Relaxed structures: KLiCd3O4

The amount of Hg in KLiCd3O4 was varied, by putting it in place of one Cd atom (site 2 of 3) in cells of 45, 27 and 18 atoms. In each cell the atoms and the lattice relaxed.

KLiCd3O4 (Cm), relaxed in HSEsol+SOC:
{"group": "Cm", "cell": {"a": 11.694, "b": 3.576, "c": 8.535, "beta": 132.54}, "sites": [["Cd", "2a", 0.1289, 0, 0.7416], ["Cd", "2a", 0.31, 0, 0.5206], ["Cd", "2a", 0.3216, 0.5, 0.1763], ["K", "2a", 0.0032, 0, 0.0046], ["Li", "2a", 0.0676, 0.5, 0.3467], ["O", "2a", 0.0493, 0.5, 0.8018], ["O", "2a", 0.0965, 0, 0.4661], ["O", "2a", 0.2294, 0.5, 0.3236], ["O", "2a", 0.3573, 0, 0.0673]]}

Hg substituting for Cd (site 2 of 3) in KLiCd3O4 (Cm), 6.67% Hg, relaxed in HSE06:
45
Lattice="5.814 0 -6.3585 -6.0502 0 -6.411 5.9321 9.0435 0.0263" pbc="T T T"
Cd 2.548 5.426 -11.669
O 0.599 1.813 -10.713
Li 4.507 7.253 -10.563
O -1.805 0.005 -9.798
O 4.122 5.426 -9.804
Cd 0.42 3.622 -9.462
Cd 6.348 9.037 -9.44
Hg 6.157 5.426 -9.146
Cd 2.922 1.818 -8.004
Cd 2.896 5.426 -7.999
Cd 8.878 7.289 -8.004
Cd 2.922 9.034 -8.004
O 1.616 0.01 -7.685
O 1.62 3.623 -7.695
O 7.633 5.426 -7.681
O 1.62 7.229 -7.695
K -0.087 1.812 -6.371
K -0.087 9.04 -6.371
K 5.825 3.577 -6.307
K -0.066 5.426 -6.279
K 5.825 7.276 -6.307
O -2.227 3.613 -5.967
O 3.712 1.821 -5.927
O 3.72 5.426 -5.935
O 9.637 7.24 -5.914
O 3.712 9.031 -5.927
Cd 2.685 0.014 -5.211
Cd -3.247 1.795 -5.237
Cd 2.665 3.633 -5.191
Cd 2.665 7.219 -5.191
O 0.699 3.594 -4.343
O 6.665 5.426 -4.317
O 0.699 7.258 -4.343
O 6.65 9.039 -4.302
Li -1.325 0.001 -4.178
Li 4.607 1.807 -4.152
Li -1.307 3.599 -4.205
Li 4.609 5.426 -4.159
O -1.687 1.803 -3.414
O 4.269 3.618 -3.401
O 4.269 7.235 -3.401
Cd 0.534 1.815 -3.082
Cd 6.47 7.23 -3.051
Cd 3.064 3.563 -1.645
O 1.734 1.799 -1.3

Hg substituting for Cd (site 2 of 3) in KLiCd3O4 (Cm), 6.67% Hg, relaxed in PBEsol:
45
Lattice="5.7877 0 -6.3268 -5.9956 0 -6.354 5.8917 8.9902 0.0136" pbc="T T T"
Cd 2.539 5.394 -11.613
O 0.604 1.799 -10.643
Li 4.478 7.209 -10.486
O 4.097 5.394 -9.768
O -1.77 0.003 -9.741
Cd 0.459 3.598 -9.379
Cd 6.345 8.979 -9.371
Hg 6.161 5.394 -9.105
Cd 2.929 1.807 -7.968
Cd 2.907 5.394 -7.965
Cd 8.847 7.247 -7.98
Cd 2.929 8.981 -7.968
O 1.619 0.009 -7.582
O 1.623 3.601 -7.587
O 7.608 5.394 -7.586
O 1.623 7.187 -7.587
K -5.981 -0.001 -6.342
K -0.089 1.799 -6.329
K 5.792 3.565 -6.281
K -0.072 5.394 -6.251
K 5.792 7.223 -6.281
O 3.723 1.81 -5.905
O -2.176 3.59 -5.93
O 3.736 5.394 -5.914
O 9.607 7.198 -5.903
O 3.723 8.978 -5.905
Cd 2.657 0.015 -5.211
Cd -3.234 1.783 -5.225
Cd 2.643 3.613 -5.195
Cd 2.643 7.176 -5.195
O 0.691 3.579 -4.322
O 6.615 5.394 -4.302
O 0.691 7.21 -4.322
O 6.6 8.989 -4.289
Li -1.309 3.579 -4.159
Li -1.317 0.002 -4.136
Li 4.574 1.796 -4.123
Li 4.578 5.394 -4.127
O -1.666 1.795 -3.4
O 4.25 3.596 -3.403
O 4.25 7.192 -3.403
Cd 0.558 1.809 -3.044
Cd 6.454 7.19 -3.025
Cd 3.059 3.542 -1.653
O 1.723 1.789 -1.242

Hg substituting for Cd (site 2 of 3) in KLiCd3O4 (Cm), 6.67% Hg, relaxed in r2SCAN:
45
Lattice="5.8145 0 -6.34 -6.0195 0 -6.3639 5.917 9.028 0.0119" pbc="T T T"
K -0.191 0 -12.686
Cd 2.555 5.417 -11.638
O 0.614 1.808 -10.648
Li 4.515 7.242 -10.526
O -1.777 0.003 -9.767
O 4.122 5.417 -9.796
Cd 0.451 3.614 -9.388
Cd 6.363 9.017 -9.382
Hg 6.16 5.417 -9.096
Cd 2.943 1.815 -7.986
Cd 2.921 5.417 -7.982
Cd 8.883 7.275 -8.002
Cd 2.943 9.019 -7.986
O 1.634 0.009 -7.595
O 1.638 3.618 -7.602
O 7.638 5.417 -7.609
O 1.638 7.216 -7.602
K -0.088 1.806 -6.334
K 5.82 3.578 -6.283
K -0.069 5.417 -6.25
K 5.82 7.255 -6.283
O 3.741 1.818 -5.917
O -2.185 3.606 -5.943
O 3.756 5.417 -5.929
O 9.649 7.227 -5.92
O 3.741 9.016 -5.917
Cd 2.669 0.014 -5.227
Cd -3.248 1.791 -5.239
Cd 2.654 3.629 -5.208
Cd 2.654 7.205 -5.208
O 0.7 3.591 -4.317
O 6.652 5.417 -4.298
O 0.7 7.243 -4.317
O 6.633 9.026 -4.284
Li -1.313 0.002 -4.159
Li -1.3 3.592 -4.186
Li 4.608 5.417 -4.153
Li 4.604 1.803 -4.147
O -1.675 1.802 -3.415
O 4.268 3.613 -3.418
O 4.268 7.221 -3.418
Cd 0.549 1.816 -3.042
Cd 6.47 7.22 -3.024
Cd 3.068 3.558 -1.662
O 1.736 1.796 -1.243

Hg substituting for Cd (site 2 of 3) in KLiCd3O4 (Cm), 6.67% Hg, relaxed in HSEsol+SOC:
45
Lattice="5.7504 0 -6.2796 -5.9585 0 -6.3082 5.8545 8.9455 0.0143" pbc="T T T"
Cd 2.533 5.367 -11.528
O 0.616 1.79 -10.55
Li 4.465 7.175 -10.428
O -1.765 0.003 -9.668
O 4.083 5.367 -9.687
Cd 0.435 3.581 -9.314
Cd 6.283 8.935 -9.304
Hg 6.077 5.367 -9.009
Cd 2.899 1.799 -7.907
Cd 2.876 5.367 -7.902
Cd 8.775 7.209 -7.922
Cd 2.899 8.936 -7.907
O 1.616 3.584 -7.555
O 7.548 5.367 -7.573
O 1.616 7.15 -7.555
O 1.612 0.01 -7.546
K -0.08 1.792 -6.27
K -0.08 8.943 -6.27
K 5.759 3.542 -6.22
K -0.059 5.367 -6.183
K 5.759 7.193 -6.22
O 3.688 1.802 -5.861
O -2.175 3.574 -5.891
O 3.7 5.367 -5.871
O 9.534 7.16 -5.863
O 3.688 8.932 -5.861
Cd 2.651 0.014 -5.17
Cd -3.203 1.775 -5.184
Cd 2.634 3.595 -5.147
Cd 2.634 7.139 -5.147
O 0.72 -0.001 -4.256
O 0.704 3.565 -4.267
O 6.593 5.367 -4.257
O 0.704 7.17 -4.267
Li -1.3 0.003 -4.121
Li 4.554 1.786 -4.107
Li -1.285 3.559 -4.148
Li 4.558 5.367 -4.114
O -1.661 1.786 -3.374
O 4.22 3.578 -3.374
O 4.22 7.156 -3.374
Cd 0.533 1.8 -3.024
Cd 6.393 7.154 -3.006
Cd 3.025 3.525 -1.642
O 1.716 1.779 -1.252

Hg substituting for Cd (site 2 of 3) in KLiCd3O4 (Cm), 11.1% Hg, relaxed in HSE06:
27
Lattice="5.9363 5.4291 0.0389 -5.9363 5.4291 -0.0389 0.1318 5.4291 6.3912" pbc="T T T"
K 0.025 3.654 0.043
K 0.025 10.824 0.043
K 0.056 7.239 0.098
O -2.117 5.421 0.419
O -2.117 9.057 0.419
O 3.846 7.239 0.452
Cd -3.149 7.239 1.075
Cd 2.795 5.452 1.212
Cd 2.795 9.026 1.212
O 0.821 5.413 2.037
O -5.084 7.239 2.011
O 0.821 9.065 2.037
Li -1.185 5.419 2.175
Li 4.745 7.239 2.239
Li -1.185 9.059 2.175
O -1.566 7.239 2.941
O 4.388 9.05 2.99
O -1.548 10.857 2.951
Cd 0.667 3.63 3.297
Cd 0.667 10.848 3.297
Hg 0.469 7.239 3.599
Cd -2.797 7.239 4.744
Cd -2.733 10.809 4.721
Cd 3.204 9.098 4.76
O -4.071 9.044 5.035
O 1.947 7.239 5.066
O 1.866 10.863 5.074

Hg substituting for Cd (site 2 of 3) in KLiCd3O4 (Cm), 11.1% Hg, relaxed in PBEsol:
27
Lattice="5.8954 5.3958 0.0263 -5.8954 5.3958 -0.0263 0.1177 5.3958 6.3463" pbc="T T T"
K 0.015 3.622 0.039
K 0.015 10.767 0.039
K 0.034 7.194 0.081
O -2.079 5.387 0.41
O 3.848 7.194 0.428
O -2.079 9.002 0.41
Cd -3.146 7.194 1.057
Cd 2.756 5.42 1.159
Cd 2.756 8.969 1.159
O 0.799 5.385 2.015
O -5.065 7.194 2.012
O 0.799 9.004 2.015
Li -1.201 5.387 2.177
Li 4.698 7.194 2.228
Li -1.201 9.002 2.177
O -1.579 7.194 2.9
O 4.354 8.994 2.945
O -1.542 10.79 2.919
Cd 0.676 3.613 3.295
Cd 0.676 10.776 3.295
Hg 0.495 7.194 3.559
Cd -2.773 7.194 4.699
Cd 3.182 9.042 4.707
Cd -2.713 10.743 4.681
O 1.931 7.194 5.092
O -4.057 8.988 5.068
O 1.839 10.796 5.094

Hg substituting for Cd (site 2 of 3) in KLiCd3O4 (Cm), 11.1% Hg, relaxed in r2SCAN:
27
Lattice="5.9193 5.418 0.026 -5.9193 5.418 -0.026 0.1178 5.418 6.3586" pbc="T T T"
K 0.017 3.639 0.05
K 0.017 10.809 0.05
K 0.035 7.224 0.094
O -2.089 5.41 0.409
O 3.867 7.224 0.425
O -2.089 9.038 0.409
Cd -3.158 7.224 1.055
Cd 2.765 5.444 1.158
Cd 2.765 9.004 1.158
O 0.806 5.406 2.034
O -5.08 7.224 2.03
O 0.806 9.042 2.034
Li -1.193 5.406 2.161
Li 4.726 7.224 2.213
Li -1.193 9.042 2.161
O -1.582 7.224 2.895
O 4.37 9.031 2.94
O -1.549 10.835 2.914
Cd 0.667 3.627 3.309
Cd 0.667 10.821 3.309
Hg 0.463 7.224 3.599
Cd -2.787 7.224 4.706
Cd 3.194 9.078 4.712
Cd -2.725 10.788 4.686
O 1.937 7.224 5.094
O -4.067 9.025 5.079
O 1.852 10.841 5.105

Hg substituting for Cd (site 2 of 3) in KLiCd3O4 (Cm), 11.1% Hg, relaxed in HSEsol+SOC:
27
Lattice="5.8587 5.3688 0.0273 -5.8587 5.3688 -0.0273 0.1182 5.3688 6.2994" pbc="T T T"
K 0.021 3.61 0.052
K 0.046 7.158 0.102
K 0.021 10.706 0.052
O -2.079 5.361 0.404
O 3.814 7.158 0.424
O -2.079 8.956 0.404
Cd -3.115 7.158 1.049
Cd 2.749 5.393 1.161
Cd 2.749 8.924 1.161
O 0.811 5.363 2.022
O -5.014 7.158 2.007
O 0.811 8.954 2.022
Li -1.177 5.358 2.141
Li -1.177 8.959 2.141
Li 4.679 7.158 2.194
O -1.555 7.158 2.887
O 4.325 8.95 2.926
O -1.534 10.736 2.898
Cd 0.653 3.594 3.265
Cd 0.653 10.723 3.265
Hg 0.445 7.158 3.563
Cd -2.708 10.69 4.645
Cd -2.768 7.158 4.668
Cd 3.151 8.996 4.672
O 1.911 7.158 5.008
O -4.026 8.943 5.006
O 1.833 10.743 5.033

Hg substituting for Cd (site 2 of 3) in KLiCd3O4 (Cm), 16.7% Hg, relaxed in HSE06:
18
Lattice="-5.9441 1.8129 -0.0509 0.1444 1.8112 6.3886 -0.0003 7.2503 -0.0016" pbc="T T T"
K -5.92 9.024 -0.014
K -5.884 5.467 0.073
O -2.113 1.812 0.401
O -2.118 5.438 0.413
Cd -3.161 3.628 1.093
Cd -3.143 7.246 1.176
O -5.101 3.604 1.974
O -5.124 7.268 1.986
Li -1.162 1.798 2.148
Li -1.185 5.455 2.182
O -1.54 3.616 2.917
O -1.552 7.263 2.937
Cd -5.267 9.064 3.233
Hg -5.465 5.444 3.547
Cd -2.755 3.575 4.718
Cd -2.726 7.298 4.713
O -3.976 5.436 4.992
O -4.069 9.061 5.018

Hg substituting for Cd (site 2 of 3) in KLiCd3O4 (Cm), 16.7% Hg, relaxed in PBEsol:
18
Lattice="-5.9025 1.8008 -0.0402 0.1323 1.7991 6.3457 0.0001 7.2033 -0.0019" pbc="T T T"
K -5.89 8.975 -0.009
K -5.86 5.425 0.067
O -2.07 1.798 0.389
O -2.077 5.404 0.403
Cd -3.154 3.604 1.066
Cd -3.142 7.201 1.134
O -5.079 3.584 1.973
O -5.104 7.217 1.978
Li -1.176 1.787 2.154
Li -1.2 5.418 2.183
O -1.552 3.593 2.875
O -1.544 7.215 2.906
Cd -5.216 9.003 3.244
Hg -5.397 5.408 3.521
Cd -2.729 3.55 4.675
Cd -2.704 7.25 4.675
O -3.953 5.4 5.037
O -4.054 9.001 5.051

Hg substituting for Cd (site 2 of 3) in KLiCd3O4 (Cm), 16.7% Hg, relaxed in r2SCAN:
18
Lattice="-5.9266 1.8081 -0.039 0.1315 1.8065 6.3559 0.0004 7.2335 -0.0021" pbc="T T T"
K -5.912 9.009 0.001
K -5.879 5.449 0.084
O -2.079 1.807 0.387
O -2.085 5.425 0.401
Cd -3.168 3.62 1.066
Cd -3.157 7.23 1.13
O -5.094 3.597 1.99
O -5.12 7.248 1.997
Li -1.168 1.792 2.136
Li -1.192 5.443 2.166
O -1.554 3.608 2.87
O -1.551 7.246 2.899
Cd -5.249 9.04 3.259
Hg -5.453 5.431 3.561
Cd -2.746 3.567 4.679
Cd -2.716 7.279 4.676
O -3.97 5.424 5.038
O -4.063 9.039 5.062

Hg substituting for Cd (site 2 of 3) in KLiCd3O4 (Cm), 16.7% Hg, relaxed in HSEsol+SOC:
18
Lattice="-5.8669 1.7913 -0.039 0.1308 1.7904 6.2951 0.0004 7.1667 -0.0015" pbc="T T T"
K -5.847 8.923 0.005
K -5.813 5.401 0.088
O -2.074 1.792 0.386
O -2.077 5.374 0.398
Cd -3.126 3.587 1.065
Cd -3.113 7.163 1.134
O -5.031 3.568 1.973
O -5.055 7.177 1.984
Li -1.153 1.776 2.115
Li -1.176 5.393 2.147
O -1.527 3.574 2.862
O -1.536 7.18 2.883
Cd -5.204 8.957 3.215
Hg -5.409 5.38 3.521
Cd -2.728 3.535 4.639
Cd -2.7 7.212 4.636
O -3.935 5.374 4.948
O -4.023 8.957 4.989
